Relaxed structures from a DFT study of interstitial H at the coherent twin boundary on (111) in BN (F-43m)

They can include metastable forms and reference structures, such as a clean host or a free molecule. Learned potentials proposed many of the starting structures, and made any amorphous part.

A guest at one site (B192HN192, charge +1), relaxed in r2SCAN:
385
Lattice="7.6573 -4.4209 0 0 8.8419 0 0 0 33.382" pbc="T T T"
B 2.546 -0.005 0.011
B 5.15 -0.041 0.009
B 6.443 2.198 0.006
B 5.11 4.428 0.009
B 7.656 4.419 -0.003
B 3.827 6.631 -0.002
B 4.181 2.047 0.156
N 1.283 2.208 1.545
N 2.566 4.408 1.549
N 3.838 -2.216 1.557
N 6.389 -2.219 1.558
N 0.01 -0.006 1.557
N 2.562 -0.005 1.557
N 5.128 -0.015 1.566
N 3.867 2.196 1.573
N 6.408 2.2 1.566
N 0.014 4.413 1.557
N 5.117 4.417 1.56
N 1.29 6.625 1.557
B 5.116 -2.95 2.089
B 6.402 -0.753 2.093
B 3.84 -0.749 2.09
B 5.16 1.444 2.125
B 0.007 1.465 2.086
B 2.554 1.457 2.08
B 1.287 3.677 2.083
B 3.85 3.693 2.088
B 6.398 3.681 2.091
B 0.025 5.884 2.092
B 2.565 5.89 2.085
B 1.284 8.096 2.088
N 5.116 -2.953 3.64
N 1.288 -0.744 3.638
N 3.841 -0.744 3.639
N 6.397 -0.746 3.643
N 0.012 1.467 3.637
N 2.565 1.468 3.63
N 5.125 1.463 3.65
N 1.29 3.676 3.636
N 3.842 3.677 3.635
N 6.394 3.678 3.64
N 0.017 5.886 3.642
N 2.565 5.887 3.637
B 6.393 -3.69 4.169
B 5.118 -1.481 4.17
B 1.287 0.73 4.166
B 3.84 0.727 4.169
B 6.402 0.725 4.177
B 0.014 2.939 4.169
B 2.564 2.941 4.165
B 5.12 2.943 4.171
B 1.291 5.15 4.169
B 3.841 5.153 4.169
B 0.014 7.361 4.17
B 2.564 7.361 4.168
N 6.392 -3.69 5.72
N 2.563 -1.48 5.719
N 5.116 -1.48 5.72
N 1.288 0.731 5.718
N 3.839 0.731 5.718
N 6.395 0.729 5.723
N 0.013 2.941 5.72
N 2.564 2.941 5.717
N 5.116 2.942 5.72
N 1.289 5.151 5.72
N 3.84 5.151 5.719
N 0.012 7.362 5.72
B 3.839 -2.216 6.248
B 6.392 -2.216 6.248
B 0.011 -0.006 6.248
B 2.563 -0.006 6.247
B 5.116 -0.007 6.249
B 1.288 2.204 6.247
B 3.839 2.205 6.247
B 6.393 2.205 6.249
B 2.564 4.415 6.248
B 5.116 4.416 6.248
B 1.287 6.625 6.248
B 0.013 4.414 6.25
N 3.838 -2.216 7.8
N 6.391 -2.215 7.8
N 0.01 -0.005 7.8
N 2.562 -0.005 7.799
N 5.114 -0.005 7.8
N 1.286 2.205 7.8
N 3.838 2.205 7.799
N 6.391 2.206 7.8
N 0.01 4.415 7.801
N 2.562 4.415 7.8
N 5.114 4.416 7.8
N 1.286 6.626 7.8
B 5.114 -2.952 8.331
B 1.285 -0.742 8.331
B 3.837 -0.742 8.331
B 6.39 -0.742 8.332
B 0.009 1.469 8.331
B 2.561 1.469 8.331
B 5.114 1.469 8.331
B 1.286 3.679 8.332
B 3.838 3.679 8.331
B 6.39 3.68 8.331
B 0.009 5.89 8.332
B 2.561 5.89 8.331
N 5.112 -2.951 9.898
N 1.283 -0.741 9.898
N 3.836 -0.741 9.898
N 6.388 -0.741 9.898
N 0.007 1.47 9.898
N 2.56 1.47 9.898
N 5.112 1.47 9.898
N 1.283 3.68 9.898
N 3.836 3.68 9.898
N 6.388 3.68 9.898
N 0.007 5.891 9.898
N 2.559 5.891 9.898
B 3.835 -2.214 10.426
B 6.388 -2.214 10.426
B 0.007 -0.003 10.426
B 2.559 -0.004 10.426
B 5.111 -0.004 10.426
B 1.283 2.207 10.426
B 3.835 2.207 10.426
B 6.388 2.207 10.426
B 0.007 4.417 10.426
B 2.559 4.417 10.426
B 5.111 4.417 10.426
B 1.283 6.628 10.426
N 3.833 -2.213 11.982
N 6.386 -2.213 11.982
N 0.005 -0.003 11.982
N 2.557 -0.003 11.982
N 5.11 -0.003 11.982
N 1.281 2.208 11.982
N 3.833 2.208 11.982
N 6.386 2.208 11.982
N 0.005 4.418 11.982
N 2.557 4.418 11.982
N 5.11 4.418 11.982
N 1.281 6.629 11.982
B 6.385 -3.686 12.506
B 2.557 -1.476 12.506
B 5.109 -1.476 12.506
B 1.281 0.735 12.506
B 3.833 0.735 12.506
B 6.385 0.735 12.506
B 0.004 2.945 12.506
B 2.557 2.945 12.506
B 5.109 2.945 12.506
B 1.281 5.155 12.506
B 3.833 5.155 12.506
B 0.004 7.366 12.506
N 6.384 -3.685 14.064
N 2.555 -1.475 14.064
N 5.107 -1.475 14.064
N 1.279 0.735 14.064
N 3.831 0.735 14.064
N 6.384 0.735 14.064
N 0.003 2.946 14.064
N 2.555 2.946 14.064
N 5.107 2.946 14.064
N 1.279 5.156 14.064
N 3.831 5.156 14.064
N 0.003 7.367 14.064
B 5.107 -2.948 14.586
B 1.278 -0.738 14.586
B 3.831 -0.738 14.586
B 6.383 -0.738 14.586
B 0.002 1.473 14.586
B 2.554 1.473 14.586
B 5.107 1.473 14.586
B 1.278 3.683 14.586
B 3.831 3.683 14.586
B 6.383 3.683 14.586
B 0.002 5.894 14.586
B 2.554 5.894 14.586
N 5.105 -2.947 16.147
N 1.277 -0.737 16.147
N 3.829 -0.737 16.147
N 6.381 -0.737 16.147
N 0 1.474 16.147
N 2.553 1.474 16.147
N 5.105 1.474 16.147
N 1.277 3.684 16.147
N 3.829 3.684 16.147
N 6.381 3.684 16.147
N 0 5.894 16.147
N 2.553 5.894 16.147
B 3.828 -2.21 16.667
B 6.381 -2.21 16.667
B 0 0 16.667
B 2.552 0 16.667
B 5.105 0 16.667
B 1.276 2.211 16.667
B 3.828 2.211 16.667
B 6.381 2.211 16.667
B 0 4.421 16.667
B 2.552 4.421 16.667
B 5.105 4.421 16.667
B 1.276 6.632 16.667
N 7.655 -4.42 18.231
N 3.827 -2.209 18.231
N 6.379 -2.209 18.231
N 2.551 0.001 18.231
N 5.103 0.001 18.231
N 7.655 0.001 18.231
N 1.274 2.212 18.231
N 3.827 2.212 18.231
N 6.379 2.212 18.231
N 2.551 4.422 18.231
N 5.103 4.422 18.231
N 1.274 6.633 18.231
B 6.379 -3.683 18.749
B 2.55 -1.472 18.749
B 5.102 -1.472 18.749
B 7.655 -1.472 18.749
B 1.274 0.738 18.749
B 3.826 0.738 18.749
B 6.379 0.738 18.749
B 2.55 2.949 18.749
B 5.102 2.949 18.749
B 7.655 2.949 18.749
B 1.274 5.159 18.749
B 3.826 5.159 18.749
N 6.377 -3.682 20.315
N 2.548 -1.471 20.315
N 5.101 -1.471 20.315
N 7.653 -1.471 20.315
N 1.272 0.739 20.315
N 3.824 0.739 20.315
N 6.377 0.739 20.315
N 2.548 2.95 20.315
N 5.101 2.95 20.315
N 7.653 2.95 20.315
N 1.272 5.16 20.315
N 3.824 5.16 20.315
B 5.1 -2.945 20.831
B 7.653 -2.945 20.831
B 1.272 -0.734 20.831
B 3.824 -0.734 20.831
B 6.376 -0.734 20.831
B 2.548 1.476 20.831
B 5.1 1.476 20.831
B 7.653 1.476 20.831
B 1.272 3.687 20.831
B 3.824 3.687 20.831
B 6.376 3.687 20.831
B 2.548 5.897 20.831
N 5.098 -2.944 22.399
N 7.651 -2.944 22.399
N 1.27 -0.733 22.399
N 3.822 -0.733 22.399
N 6.375 -0.733 22.399
N 2.546 1.477 22.399
N 5.098 1.477 22.399
N 7.651 1.477 22.399
N 1.27 3.688 22.399
N 3.822 3.688 22.399
N 6.375 3.688 22.399
N 2.546 5.898 22.399
B 7.65 -4.417 22.914
B 3.822 -2.207 22.914
B 6.374 -2.207 22.914
B 2.545 0.004 22.914
B 5.098 0.004 22.913
B 7.65 0.004 22.914
B 1.269 2.214 22.914
B 3.822 2.214 22.914
B 6.374 2.215 22.913
B 2.546 4.425 22.914
B 5.098 4.425 22.914
B 1.269 6.635 22.914
N 7.649 -4.416 24.484
N 3.82 -2.206 24.484
N 6.372 -2.206 24.484
N 2.544 0.005 24.484
N 5.096 0.005 24.483
N 7.648 0.005 24.483
N 1.268 2.215 24.484
N 3.82 2.215 24.484
N 6.372 2.216 24.483
N 2.544 4.426 24.484
N 5.096 4.426 24.484
N 1.268 6.636 24.484
B 6.372 -3.679 25.002
B 2.543 -1.469 25.002
B 5.096 -1.469 25.001
B 7.648 -1.469 25.001
B 1.267 0.741 25.001
B 3.819 0.742 25.001
B 6.371 0.742 25
B 2.543 2.952 25.001
B 5.096 2.953 25.001
B 7.648 2.952 25.001
B 1.267 5.163 25.001
B 3.82 5.163 25.001
N 6.37 -3.678 26.588
N 2.542 -1.468 26.588
N 5.094 -1.467 26.587
N 7.646 -1.468 26.585
N 1.265 0.742 26.587
N 3.817 0.743 26.587
N 6.368 0.744 26.584
N 2.542 2.953 26.586
N 5.094 2.954 26.587
N 7.646 2.953 26.587
N 1.265 5.164 26.585
N 3.818 5.164 26.587
B 3.818 -2.204 27.102
B 6.37 -2.205 27.101
B 2.541 0.006 27.101
B 5.093 0.007 27.099
B 7.643 0.008 27.096
B 1.264 2.216 27.099
B 3.817 2.217 27.099
B 6.37 2.217 27.1
B 2.542 4.428 27.099
B 5.094 4.428 27.102
B 7.646 4.426 27.102
B 1.265 6.638 27.101
N 3.817 -2.202 28.678
N 6.368 -2.204 28.676
N 2.54 0.007 28.676
N 5.091 0.008 28.674
N 7.638 0.011 28.664
N 1.262 2.217 28.672
N 3.817 2.217 28.675
N 6.368 2.218 28.675
N 2.539 4.429 28.672
N 5.092 4.428 28.677
N 7.644 4.426 28.678
N 1.264 6.639 28.676
B 5.093 -2.94 29.19
B 7.643 -2.942 29.187
B 1.264 -0.73 29.189
B 3.816 -0.729 29.187
B 6.365 -0.73 29.183
B 2.539 1.48 29.181
B 5.094 1.48 29.182
B 7.644 1.482 29.184
B 1.25 3.699 29.167
B 3.816 3.692 29.182
B 6.368 3.69 29.189
B 2.541 5.903 29.188
N 1.236 3.707 30.725
N 7.643 -2.943 30.764
N 1.265 -0.73 30.765
N 3.817 -0.724 30.769
N 6.363 -0.73 30.76
N 2.538 1.487 30.765
N 5.097 1.479 30.765
N 7.645 1.483 30.762
N 3.808 3.689 30.767
N 6.365 3.687 30.77
N 2.543 5.903 30.765
N 5.093 5.9 30.766
B 2.487 2.987 31.203
B 2.543 -1.465 31.282
B 5.093 -1.47 31.278
B 7.628 -1.469 31.268
B 1.261 0.741 31.278
B 3.831 0.748 31.266
B 6.378 0.739 31.277
B 5.093 2.943 31.271
B 7.649 2.953 31.279
B 1.262 5.174 31.271
B 3.819 5.165 31.28
B 6.368 5.161 31.282
N 7.612 -1.473 32.848
H 2.997 2.251 32.822
N 2.365 3.026 32.761
N 1.273 5.167 32.849
N 2.555 -1.466 32.855
N 5.098 -1.482 32.854
N 1.272 0.745 32.852
N 3.86 0.732 32.872
N 6.394 0.732 32.856
N 5.132 2.937 32.87
N 3.827 5.149 32.853
N 6.376 5.152 32.855
N 0.011 7.37 32.854
B 6.365 -2.218 33.378
B 1.186 2.216 33.369
B 0.003 4.419 33.378
B 2.547 4.45 33.378
B 1.284 6.635 33.378

A guest at one site (B192HN192, charge +1), relaxed in r2SCAN:
385
Lattice="7.6573 -4.4209 0 0 8.8419 0 0 0 33.382" pbc="T T T"
N 3.83 -2.212 1.539
N 6.382 -2.212 1.539
N 0.001 -0.001 1.539
N 2.553 -0.001 1.539
N 5.106 -0.001 1.539
N 1.277 2.209 1.539
N 3.83 2.209 1.539
N 6.382 2.209 1.539
N 0.001 4.42 1.539
N 2.553 4.42 1.539
N 5.106 4.42 1.539
N 1.277 6.63 1.539
B 5.106 -2.949 2.057
B 1.278 -0.738 2.057
B 3.83 -0.738 2.057
B 6.383 -0.738 2.057
B 0.002 1.472 2.057
B 2.554 1.472 2.057
B 5.106 1.472 2.057
B 1.278 3.682 2.057
B 3.83 3.682 2.057
B 6.383 3.682 2.057
B 0.002 5.893 2.057
B 2.554 5.893 2.057
N 5.108 -2.95 3.623
N 1.279 -0.739 3.623
N 3.832 -0.739 3.623
N 6.384 -0.739 3.623
N 0.003 1.471 3.623
N 2.556 1.471 3.623
N 5.108 1.471 3.623
N 1.28 3.682 3.623
N 3.832 3.682 3.623
N 6.384 3.682 3.623
N 0.003 5.892 3.623
N 2.556 5.892 3.623
B 6.385 -3.687 4.139
B 2.556 -1.476 4.139
B 5.109 -1.476 4.139
B 1.28 0.734 4.139
B 3.832 0.734 4.139
B 6.385 0.734 4.139
B 0.004 2.944 4.139
B 2.556 2.944 4.139
B 5.109 2.944 4.139
B 1.28 5.155 4.139
B 3.832 5.155 4.139
B 0.004 7.365 4.139
N 6.387 -3.688 5.707
N 2.558 -1.477 5.707
N 5.11 -1.477 5.707
N 1.282 0.733 5.707
N 3.834 0.733 5.707
N 6.387 0.733 5.707
N 0.006 2.944 5.707
N 2.558 2.943 5.707
N 5.11 2.943 5.707
N 1.282 5.154 5.707
N 3.834 5.154 5.707
N 0.005 7.364 5.707
B 3.835 -2.215 6.222
B 6.387 -2.214 6.221
B 0.006 -0.004 6.222
B 2.558 -0.004 6.222
B 5.111 -0.004 6.222
B 1.282 2.207 6.222
B 3.835 2.206 6.222
B 6.387 2.206 6.222
B 0.006 4.417 6.222
B 2.558 4.417 6.222
B 5.111 4.417 6.222
B 1.282 6.627 6.222
N 3.837 -2.215 7.791
N 6.389 -2.215 7.791
N 0.008 -0.005 7.792
N 2.56 -0.005 7.792
N 5.113 -0.005 7.792
N 1.284 2.206 7.792
N 3.837 2.206 7.792
N 6.389 2.205 7.792
N 0.008 4.416 7.792
N 2.56 4.416 7.792
N 5.113 4.416 7.791
N 1.284 6.626 7.792
B 5.114 -2.953 8.308
B 1.285 -0.742 8.309
B 3.837 -0.742 8.309
B 6.389 -0.742 8.309
B 0.009 1.469 8.309
B 2.561 1.469 8.309
B 5.113 1.469 8.31
B 1.284 3.679 8.309
B 3.837 3.679 8.309
B 6.389 3.679 8.309
B 0.008 5.889 8.309
B 2.561 5.889 8.309
N 5.117 -2.955 9.892
N 1.286 -0.743 9.894
N 3.84 -0.743 9.893
N 6.391 -0.743 9.895
N 0.011 1.468 9.894
N 2.563 1.469 9.895
N 5.115 1.468 9.896
N 1.286 3.678 9.896
N 3.839 3.678 9.895
N 6.391 3.678 9.895
N 0.009 5.888 9.895
N 2.563 5.888 9.893
B 3.843 -2.219 10.404
B 6.392 -2.217 10.407
B 0.01 -0.006 10.407
B 2.564 -0.005 10.407
B 5.115 -0.006 10.409
B 1.287 2.205 10.409
B 3.839 2.205 10.41
B 6.391 2.204 10.409
B 0.01 4.414 10.41
B 2.563 4.415 10.409
B 5.116 4.414 10.408
B 1.286 6.624 10.407
N 3.847 -2.221 11.972
N 6.394 -2.218 11.982
N 0.011 -0.007 11.983
N 2.566 -0.007 11.98
N 5.117 -0.006 11.984
N 1.288 2.203 11.984
N 3.841 2.205 11.986
N 6.393 2.204 11.985
N 0.011 4.413 11.986
N 2.564 4.414 11.984
N 5.117 4.413 11.983
N 1.289 6.623 11.98
B 2.578 -1.488 12.475
B 5.12 -1.481 12.491
B 1.289 0.731 12.489
B 3.842 0.732 12.495
B 6.393 0.73 12.498
B 0.012 2.939 12.495
B 2.564 2.941 12.497
B 5.118 2.941 12.497
B 1.287 5.149 12.496
B 3.841 5.149 12.492
B 6.391 5.151 12.49
B 0.012 7.36 12.491
N 2.592 -1.496 14.033
N 5.122 -1.48 14.068
N 1.29 0.723 14.073
N 3.842 0.733 14.072
N 6.393 0.732 14.074
N 0.01 2.935 14.077
N 2.563 2.94 14.073
N 5.121 2.945 14.078
N 1.285 5.149 14.073
N 3.84 5.148 14.07
N 6.388 5.152 14.073
N 0.02 7.363 14.075
B 1.342 8.065 14.511
B 7.654 -2.958 14.574
B 3.857 -0.742 14.576
B 6.392 -0.741 14.587
B 2.567 1.47 14.586
B 5.117 1.471 14.59
B 1.285 3.675 14.59
B 3.836 3.679 14.587
B 6.392 3.688 14.58
B 0.009 5.888 14.588
B 2.566 5.879 14.579
B 5.107 5.892 14.585
N 1.463 -0.815 16.07
H 0.831 -0.04 16.13
N 7.625 -2.943 16.18
N 3.873 -0.737 16.156
N 6.387 -0.729 16.162
N 2.555 1.466 16.16
N 5.11 1.479 16.163
N 1.273 3.677 16.163
N 3.817 3.682 16.162
N 6.353 3.694 16.178
N 0 5.903 16.162
N 2.555 5.886 16.158
N 5.091 5.9 16.164
B 3.825 -2.208 16.687
B 6.335 -2.169 16.699
B 2.642 -0.005 16.677
B 5.12 0.008 16.686
B 1.282 2.216 16.701
B 3.829 2.213 16.688
B 6.375 2.203 16.699
B 0.001 4.422 16.688
B 2.544 4.417 16.686
B 5.042 4.434 16.696
B 1.281 6.603 16.686
B 7.304 4.584 16.847
N 3.814 -2.203 18.247
N 2.545 0.002 18.235
N 5.096 0.009 18.248
N 7.647 0.006 18.247
N 1.266 2.216 18.248
N 3.818 2.217 18.247
N 6.368 2.215 18.25
N 2.537 4.427 18.247
N 1.262 6.645 18.239
N 6.357 -2.195 18.256
N 5.077 4.432 18.256
N 7.618 4.436 18.263
B 2.541 -1.467 18.774
B 5.083 -1.458 18.783
B 7.645 -1.461 18.78
B 3.821 0.745 18.776
B 6.369 0.739 18.78
B 1.274 0.754 18.771
B 7.635 2.939 18.779
B 2.544 2.956 18.778
B 5.087 2.951 18.781
B 1.263 5.163 18.776
B 3.803 5.169 18.782
B 6.325 5.188 18.815
N 2.538 -1.466 20.327
N 5.088 -1.464 20.333
N 7.644 -1.467 20.329
N 1.262 0.742 20.321
N 3.815 0.744 20.328
N 6.369 0.743 20.33
N 2.54 2.954 20.329
N 5.091 2.954 20.33
N 7.643 2.955 20.326
N 1.262 5.166 20.328
N 3.811 5.167 20.333
N 6.359 5.169 20.34
B 7.645 -2.937 20.86
B 3.813 -0.729 20.86
B 6.367 -0.729 20.861
B 2.541 1.481 20.857
B 5.092 1.479 20.86
B 7.644 1.479 20.859
B 1.264 3.692 20.859
B 3.814 3.691 20.861
B 6.365 3.688 20.862
B 2.537 5.903 20.86
B 5.083 5.906 20.868
B 1.264 8.111 20.855
N 7.646 -2.941 22.409
N 1.263 -0.73 22.408
N 3.815 -0.73 22.411
N 6.369 -0.731 22.411
N 2.54 1.48 22.408
N 5.092 1.479 22.41
N 7.645 1.48 22.41
N 1.264 3.691 22.41
N 3.816 3.69 22.411
N 6.369 3.69 22.41
N 2.539 5.902 22.411
N 5.09 5.902 22.414
B 6.369 -2.204 22.939
B 2.54 0.006 22.938
B 5.092 0.006 22.939
B 7.646 0.006 22.939
B 1.265 2.217 22.938
B 3.817 2.216 22.938
B 6.369 2.216 22.939
B 2.54 4.427 22.939
B 5.092 4.427 22.94
B 7.646 4.427 22.938
B 1.264 6.638 22.938
B 3.815 6.638 22.941
N 6.371 -2.206 24.491
N 2.541 0.005 24.49
N 5.094 0.005 24.491
N 7.647 0.005 24.49
N 1.266 2.216 24.49
N 3.818 2.215 24.49
N 6.371 2.215 24.49
N 2.542 4.426 24.491
N 5.094 4.426 24.491
N 7.647 4.426 24.49
N 1.265 6.637 24.49
N 3.818 6.637 24.492
B 5.095 -1.469 25.022
B 7.648 -1.469 25.022
B 1.266 0.742 25.022
B 3.818 0.741 25.022
B 6.371 0.741 25.022
B 2.543 2.952 25.022
B 5.095 2.952 25.022
B 7.647 2.952 25.022
B 1.266 5.163 25.022
B 3.818 5.163 25.022
B 6.371 5.162 25.022
B 2.542 7.373 25.022
N 5.097 -1.47 26.589
N 7.649 -1.47 26.589
N 1.268 0.741 26.589
N 3.82 0.74 26.589
N 6.373 0.74 26.589
N 2.544 2.951 26.589
N 5.097 2.951 26.589
N 7.649 2.951 26.589
N 1.268 5.162 26.589
N 3.82 5.161 26.589
N 6.373 5.161 26.589
N 2.544 7.372 26.589
B 6.374 -2.207 27.117
B 2.545 0.003 27.117
B 5.097 0.003 27.117
B 7.65 0.003 27.117
B 1.269 2.214 27.117
B 3.821 2.214 27.117
B 6.373 2.214 27.117
B 2.545 4.424 27.117
B 5.097 4.424 27.117
B 7.65 4.424 27.117
B 1.268 6.635 27.117
B 3.821 6.635 27.117
N 6.375 -2.208 28.672
N 2.547 0.002 28.672
N 5.099 0.002 28.672
N 7.651 0.002 28.672
N 1.27 2.213 28.672
N 3.823 2.213 28.672
N 6.375 2.213 28.672
N 2.547 4.423 28.672
N 5.099 4.423 28.672
N 7.651 4.423 28.672
N 1.27 6.634 28.672
N 3.823 6.634 28.672
B 7.652 -2.945 29.196
B 3.823 -0.735 29.196
B 6.376 -0.735 29.196
B 2.547 1.476 29.196
B 5.1 1.476 29.196
B 7.652 1.476 29.196
B 1.271 3.686 29.196
B 3.823 3.686 29.196
B 6.376 3.686 29.196
B 2.547 5.897 29.196
B 5.1 5.897 29.196
B 1.271 8.107 29.196
N 7.654 -2.946 30.755
N 3.825 -0.736 30.755
N 6.377 -0.736 30.755
N 2.549 1.475 30.755
N 5.101 1.475 30.755
N 7.654 1.475 30.755
N 1.273 3.685 30.755
N 3.825 3.685 30.755
N 6.377 3.685 30.755
N 2.549 5.896 30.755
N 5.101 5.896 30.755
N 1.273 8.106 30.755
B 5.102 -1.473 31.277
B 7.654 -1.473 31.277
B 1.273 0.738 31.277
B 3.826 0.738 31.277
B 6.378 0.738 31.277
B 2.549 2.948 31.277
B 5.102 2.948 31.277
B 7.654 2.948 31.277
B 1.273 5.159 31.277
B 3.826 5.159 31.277
B 6.378 5.159 31.277
B 2.549 7.369 31.277
N 5.104 -1.474 32.838
N 7.656 -1.474 32.838
N 1.275 0.737 32.838
N 3.827 0.737 32.838
N 6.38 0.737 32.838
N 2.551 2.947 32.838
N 5.104 2.947 32.838
N 7.656 2.947 32.838
N 1.275 5.158 32.838
N 3.827 5.158 32.838
N 6.38 5.158 32.838
N 2.551 7.368 32.838
B 6.38 -2.211 33.358
B 2.552 0 33.358
B 5.104 0 33.358
B 7.657 0 33.358
B 1.275 2.21 33.358
B 3.828 2.21 33.358
B 6.38 2.21 33.358
B 2.552 4.42 33.358
B 5.104 4.42 33.358
B 7.657 4.42 33.358
B 1.275 6.631 33.358
B 3.828 6.631 33.358
